Relaxed surfaces of RhSi2Pd3 (Pn-3m)

Miller indices refer to the conventional cell with roughly a = 5.6 Å. A slab's termination, or an adsorbate's site, needn't be the most stable one. Unless it was free, the lattice is the bulk crystal's, which may come from another functional.

A (111) slab (24 Pd, 8 Rh and 16 Si atoms), relaxed in r2SCAN:
48
Lattice="7.9759 0 0 3.9879 6.9073 0 0 0 25.7365" pbc="T T F"
Rh 0 0 7.306
Pd 6.031 3.482 7.251
Pd 9.921 3.482 7.251
Pd 7.976 6.851 7.251
Si 2.006 1.158 7.902
Si 5.97 1.158 7.902
Si 3.988 4.591 7.902
Si 7.976 4.605 8.093
Rh 3.988 2.302 8.741
Pd 7.976 2.29 8.81
Pd 5.971 5.762 8.81
Pd 9.98 5.762 8.81
Pd 2.003 1.156 10.408
Pd 5.973 1.156 10.408
Pd 3.988 4.594 10.408
Rh 7.976 4.605 10.482
Si 3.988 2.302 11.208
Si 7.976 2.29 11.234
Si 5.971 5.762 11.234
Si 9.981 5.762 11.234
Rh 0 0 12.049
Pd 3.988 0.009 12.061
Pd 2.001 3.449 12.061
Pd 5.974 3.449 12.061
Rh 3.988 2.302 13.688
Pd 7.976 2.294 13.675
Pd 5.974 5.76 13.675
Pd 9.977 5.76 13.675
Si 0 0 14.528
Si 3.988 0.013 14.502
Si 2.005 3.447 14.502
Si 5.971 3.447 14.502
Pd 1.985 1.146 15.329
Pd 5.991 1.146 15.329
Pd 3.988 4.615 15.329
Rh 7.976 4.605 15.255
Pd 3.988 0.012 16.927
Pd 2.004 3.448 16.927
Pd 5.971 3.448 16.927
Rh 0 0 16.996
Si 7.976 4.605 17.643
Si 1.982 1.144 17.835
Si 5.994 1.144 17.835
Si 3.988 4.619 17.835
Rh 3.988 2.302 18.43
Pd 7.976 2.359 18.486
Pd 6.031 5.728 18.486
Pd 9.921 5.728 18.486

A (110) slab (18 Pd, 6 Rh and 12 Si atoms), relaxed in r2SCAN with the first 12 atoms held:
36
Lattice="5.6398 0 0 0 7.9759 0 0 0 24.3099" pbc="T T F"
Rh 0 0 11.158
Pd 2.82 0 11.158
Si 4.23 1.994 11.158
Pd 0 3.988 11.158
Rh 2.82 3.988 11.158
Si 4.23 5.982 11.158
Si 1.41 0 13.152
Pd 0 1.994 13.152
Pd 2.82 1.994 13.152
Si 1.41 3.988 13.152
Pd 0 5.982 13.152
Pd 2.82 5.982 13.152
Pd 0.028 0 7.195
Si 4.23 1.994 7.151
Pd 2.792 3.988 7.195
Si 4.23 5.982 7.151
Rh 2.881 0 7.276
Rh 5.579 3.988 7.276
Si 1.411 0 9.149
Si 1.409 3.988 9.149
Pd 0.001 1.985 9.173
Pd 2.819 2.003 9.173
Pd 0.001 5.991 9.173
Pd 2.819 5.973 9.173
Pd 0.02 0 15.128
Rh 2.871 0 15.132
Pd 2.8 3.988 15.128
Rh 5.589 3.988 15.132
Si 4.23 1.994 15.179
Si 4.23 5.982 15.179
Si 1.505 0 17.075
Pd 0.03 1.951 17.106
Pd 2.79 2.037 17.106
Si 1.315 3.988 17.075
Pd 2.79 5.939 17.106
Pd 0.03 6.025 17.106

A (100) slab (12 Pd, 4 Rh and 8 Si atoms), relaxed in r2SCAN:
24
Lattice="5.6398 0 0 0 5.6398 0 0 0 25.6196" pbc="T T F"
Si 4.138 4.138 7.483
Pd 5.616 5.616 8.536
Pd 2.762 0.043 8.563
Pd 0.043 2.762 8.563
Rh 2.801 2.801 8.7
Si 4.258 1.395 9.945
Si 1.395 4.258 9.945
Rh 0.035 0.035 11.375
Pd 2.839 0.024 11.39
Pd 0.024 2.839 11.39
Pd 2.844 2.844 11.431
Si 1.444 1.444 12.825
Si 4.263 4.263 12.795
Pd 0.024 0.024 14.189
Pd 2.844 0.019 14.229
Pd 0.019 2.844 14.229
Rh 2.855 2.855 14.245
Si 4.215 1.438 15.675
Si 1.438 4.215 15.675
Rh 5.621 5.621 16.919
Pd 2.796 2.796 17.084
Pd 5.582 2.863 17.057
Pd 2.863 5.582 17.057
Si 1.319 1.319 18.136

A (221) slab (36 Pd, 12 Rh and 24 Si atoms), relaxed in r2SCAN with the first 28 atoms held:
72
Lattice="7.9759 0 0 3.9879 11.9638 0 0 0 25.6196" pbc="T T F"
Pd 0 0 10.93
Rh 3.988 0 10.93
Pd 1.994 5.982 10.93
Pd 5.982 5.982 10.93
Si 1.994 1.329 11.4
Si 5.982 1.329 11.4
Pd 3.988 2.659 11.87
Rh 7.976 2.659 11.87
Pd 5.982 8.641 11.87
Pd 9.97 8.641 11.87
Si 3.988 9.97 12.34
Si 7.976 9.97 12.34
Rh 3.988 5.317 12.81
Pd 7.976 5.317 12.81
Pd 5.982 11.299 12.81
Pd 9.97 11.299 12.81
Si 5.982 6.647 13.28
Si 9.97 6.647 13.28
Pd 1.994 1.994 13.75
Pd 5.982 1.994 13.75
Pd 3.988 7.976 13.75
Rh 7.976 7.976 13.75
Si 3.988 3.323 14.22
Si 7.976 3.323 14.22
Pd 1.994 4.653 14.69
Pd 5.982 4.653 14.69
Rh 3.988 10.635 14.69
Pd 7.976 10.635 14.69
Pd 3.988 1.303 7.3
Rh 7.976 1.373 7.362
Si 1.99 2.648 7.648
Si 5.986 2.648 7.648
Pd 7.976 4.031 8.147
Rh 3.988 3.919 8.201
Pd 6.021 10.004 8.171
Pd 9.931 10.004 8.171
Si 3.988 11.252 8.512
Si 7.976 11.307 8.644
Pd 1.984 0.646 9.086
Pd 5.992 0.646 9.086
Pd 3.988 6.629 9.055
Rh 7.976 6.674 9.145
Si 5.968 7.971 9.453
Si 9.984 7.971 9.453
Pd 1.984 3.326 10.008
Pd 5.991 3.326 10.008
Rh 3.988 9.29 9.959
Pd 7.976 9.291 9.999
Si 7.976 4.665 10.445
Si 3.988 4.666 10.453
Si 5.966 11.935 15.191
Si 9.985 11.935 15.191
Rh 3.988 1.287 15.587
Pd 7.976 1.343 15.604
Pd 5.976 7.308 15.624
Pd 9.976 7.308 15.624
Si 7.976 8.609 16.04
Si 3.988 8.647 16.156
Pd 3.988 4.011 16.516
Pd 6.003 9.919 16.537
Pd 9.948 9.919 16.537
Rh 7.976 4.076 16.55
Si 1.996 5.358 17.106
Si 5.979 5.358 17.106
Rh 3.988 6.617 17.39
Pd 7.976 6.692 17.449
Pd 1.944 0.674 17.479
Pd 6.032 0.674 17.479
Si 3.988 1.938 17.856
Si 7.976 2.139 17.916
Pd 2.049 3.294 18.303
Pd 5.927 3.294 18.303

A (210) slab (30 Pd, 10 Rh and 20 Si atoms), relaxed in r2SCAN with the first 28 atoms held:
60
Lattice="5.6398 0 0 0 12.611 0 0 0 28.2121" pbc="T T F"
Pd 0 1.261 11.584
Rh 2.82 1.261 11.584
Pd 0 7.567 11.584
Pd 2.82 7.567 11.584
Si 4.23 3.153 12.214
Si 1.41 9.458 12.214
Rh 0 5.044 12.845
Pd 2.82 5.044 12.845
Pd 0 11.35 12.845
Pd 2.82 11.35 12.845
Si 1.41 0.631 13.475
Si 4.23 6.936 13.475
Pd 0 2.522 14.106
Pd 2.82 2.522 14.106
Pd 0 8.828 14.106
Rh 2.82 8.828 14.106
Si 1.41 4.414 14.737
Si 4.23 10.719 14.737
Rh 0 0 15.367
Pd 2.82 0 15.367
Pd 0 6.305 15.367
Pd 2.82 6.305 15.367
Si 4.23 1.892 15.998
Si 1.41 8.197 15.998
Pd 0 3.783 16.628
Rh 2.82 3.783 16.628
Pd 0 10.089 16.628
Pd 2.82 10.089 16.628
Si 4.369 0.953 7.487
Rh 0.089 2.684 7.941
Pd 2.854 2.673 7.864
Si 4.281 4.519 8.453
Pd 2.871 0.004 9.022
Pd 0.066 6.339 9.077
Pd 0.092 12.566 9.09
Rh 2.887 6.292 9.155
Si 1.461 1.867 9.69
Si 4.231 8.195 9.668
Pd 2.755 10.052 10.275
Pd 0.025 3.806 10.375
Pd 2.834 3.797 10.353
Rh 5.574 10.043 10.374
Si 4.211 11.92 10.885
Si 1.415 5.691 10.955
Si 4.215 5.652 17.277
Si 1.384 12.055 17.295
Pd 0.026 1.345 17.917
Pd 2.848 1.286 17.93
Pd 2.796 7.564 17.852
Rh 5.575 7.566 17.861
Si 1.488 3.19 18.478
Si 4.22 9.484 18.541
Pd 0.008 5.007 19.111
Pd 2.782 5.095 19.137
Rh 2.816 11.343 19.059
Pd 5.57 11.431 19.126
Si 1.301 6.919 19.693
Pd 2.79 8.713 20.329
Pd 5.614 8.799 20.36
Si 1.446 10.586 20.684

A (320) slab (42 Pd, 14 Rh and 28 Si atoms), relaxed in r2SCAN with the first 34 atoms held:
84
Lattice="5.6398 0 0 0 20.3346 0 0 0 26.8536" pbc="T T F"
Pd 0 2.346 11.472
Rh 2.82 2.346 11.472
Pd 0 12.514 11.472
Pd 2.82 12.514 11.472
Si 4.23 4.302 11.863
Si 1.41 14.469 11.863
Rh 0 6.257 12.254
Pd 2.82 6.257 12.254
Pd 0 16.424 12.254
Pd 2.82 16.424 12.254
Si 4.23 8.212 12.645
Si 1.41 18.379 12.645
Pd 0 0 13.036
Pd 2.82 0 13.036
Pd 0 10.167 13.036
Rh 2.82 10.167 13.036
Si 1.41 1.955 13.427
Si 4.23 12.123 13.427
Pd 0 3.911 13.818
Pd 2.82 3.911 13.818
Rh 0 14.078 13.818
Pd 2.82 14.078 13.818
Si 1.41 5.866 14.209
Si 4.23 16.033 14.209
Pd 0 7.821 14.6
Pd 2.82 7.821 14.6
Pd 0 17.988 14.6
Rh 2.82 17.988 14.6
Si 1.41 9.776 14.991
Si 4.23 19.944 14.991
Rh 0 1.564 15.382
Pd 2.82 1.564 15.382
Pd 0 11.732 15.382
Pd 2.82 11.732 15.382
Si 4.363 1.554 7.441
Pd 2.852 3.307 7.6
Rh 0.088 3.323 7.678
Si 4.283 5.212 7.963
Pd 0.069 7.097 8.366
Rh 2.897 7.066 8.453
Si 4.239 9.032 8.718
Pd 2.866 0.792 9.077
Pd 2.791 10.959 9.138
Pd 0.088 0.752 9.152
Rh 5.586 10.94 9.219
Si 1.461 2.722 9.513
Si 4.229 12.908 9.486
Pd 2.836 4.718 9.934
Pd 0.033 14.846 9.925
Pd 0.027 4.731 9.956
Rh 2.87 14.832 9.996
Si 1.424 6.675 10.3
Si 4.224 16.79 10.273
Pd 2.748 18.725 10.644
Pd 0.006 8.608 10.705
Pd 2.825 8.631 10.706
Rh 5.565 18.726 10.747
Si 4.206 0.326 11.009
Si 1.415 10.572 11.068
Si 4.249 3.498 15.806
Si 1.385 13.764 15.804
Pd 0.027 5.468 16.143
Rh 2.884 5.465 16.146
Pd 0.028 15.732 16.184
Pd 2.85 15.673 16.202
Si 1.493 17.641 16.506
Si 4.234 7.413 16.577
Pd 2.803 9.374 16.911
Rh 5.585 9.379 16.923
Pd 0.027 19.534 16.913
Pd 2.807 19.606 16.929
Si 1.343 1.187 17.299
Si 4.223 11.361 17.361
Rh 2.819 13.27 17.642
Pd 2.813 3.089 17.701
Pd 0.047 3.17 17.714
Pd 5.572 13.363 17.698
Si 1.519 5.081 18.047
Pd 0.029 6.974 18.465
Pd 2.799 7.068 18.48
Si 1.313 8.95 18.817
Pd 2.796 10.813 19.232
Pd 5.619 10.899 19.253
Si 1.449 12.71 19.347

A (320) slab (42 Pd, 14 Rh and 28 Si atoms), relaxed in r2SCAN with the first 30 atoms held:
84
Lattice="5.6398 0 0 0 20.3346 0 0 0 24.8984" pbc="T T F"
Si 4.23 5.084 10.689
Si 1.41 15.251 10.689
Pd 0 7.039 11.081
Rh 2.82 7.039 11.081
Pd 0 17.206 11.081
Pd 2.82 17.206 11.081
Si 4.23 8.994 11.472
Si 1.41 19.161 11.472
Pd 0 0.782 11.863
Pd 2.82 0.782 11.863
Rh 0 10.949 11.863
Pd 2.82 10.949 11.863
Si 1.41 2.737 12.254
Si 4.23 12.905 12.254
Pd 0 4.693 12.645
Pd 2.82 4.693 12.645
Pd 0 14.86 12.645
Rh 2.82 14.86 12.645
Si 1.41 6.648 13.036
Si 4.23 16.815 13.036
Pd 0 8.603 13.427
Pd 2.82 8.603 13.427
Rh 0 18.77 13.427
Pd 2.82 18.77 13.427
Si 4.23 0.391 13.818
Si 1.41 10.558 13.818
Pd 0 2.346 14.209
Rh 2.82 2.346 14.209
Pd 0 12.514 14.209
Pd 2.82 12.514 14.209
Pd 2.912 18.072 7.231
Pd 2.933 7.859 7.309
Rh 0.076 7.979 7.348
Pd 0.147 17.988 7.33
Si 4.284 9.841 7.6
Si 1.492 19.95 7.67
Pd 0.01 1.517 7.989
Pd 2.775 1.603 8.007
Pd 0.072 11.752 7.97
Rh 2.901 11.725 8.057
Si 4.246 13.672 8.315
Si 1.29 3.505 8.413
Pd 2.772 5.392 8.717
Pd 5.585 5.478 8.683
Pd 2.761 15.592 8.674
Rh 5.593 15.57 8.796
Si 1.446 7.373 9.1
Si 4.233 17.49 9.072
Pd 0.032 9.406 9.581
Pd 2.833 9.384 9.551
Rh 2.857 19.53 9.556
Pd 5.634 19.532 9.553
Si 4.215 1.167 9.88
Si 1.426 11.349 9.902
Pd 2.791 3.132 10.319
Rh 5.58 3.129 10.32
Pd 0.009 13.28 10.319
Pd 2.828 13.315 10.306
Si 4.218 4.296 14.627
Si 1.404 14.469 14.591
Pd 2.8 16.411 14.946
Pd 2.812 6.269 14.956
Rh 5.591 6.26 14.973
Pd 5.631 16.427 14.962
Si 4.263 8.252 15.407
Si 1.369 18.412 15.378
Pd 2.789 0.042 15.826
Rh 2.914 10.228 15.776
Pd 0.03 10.267 15.83
Pd 0.005 0.074 15.866
Si 1.478 2.057 16.13
Si 4.223 12.225 16.212
Pd 0.011 3.897 16.537
Pd 2.796 3.981 16.548
Rh 5.586 14.117 16.472
Pd 2.753 14.09 16.551
Si 1.33 5.847 16.875
Si 4.199 15.956 16.946
Rh 2.786 17.852 17.212
Pd 2.866 7.692 17.283
Pd 0.055 7.813 17.293
Pd 0.018 17.846 17.305
Si 1.562 9.582 17.488
Si 4.169 19.583 17.564
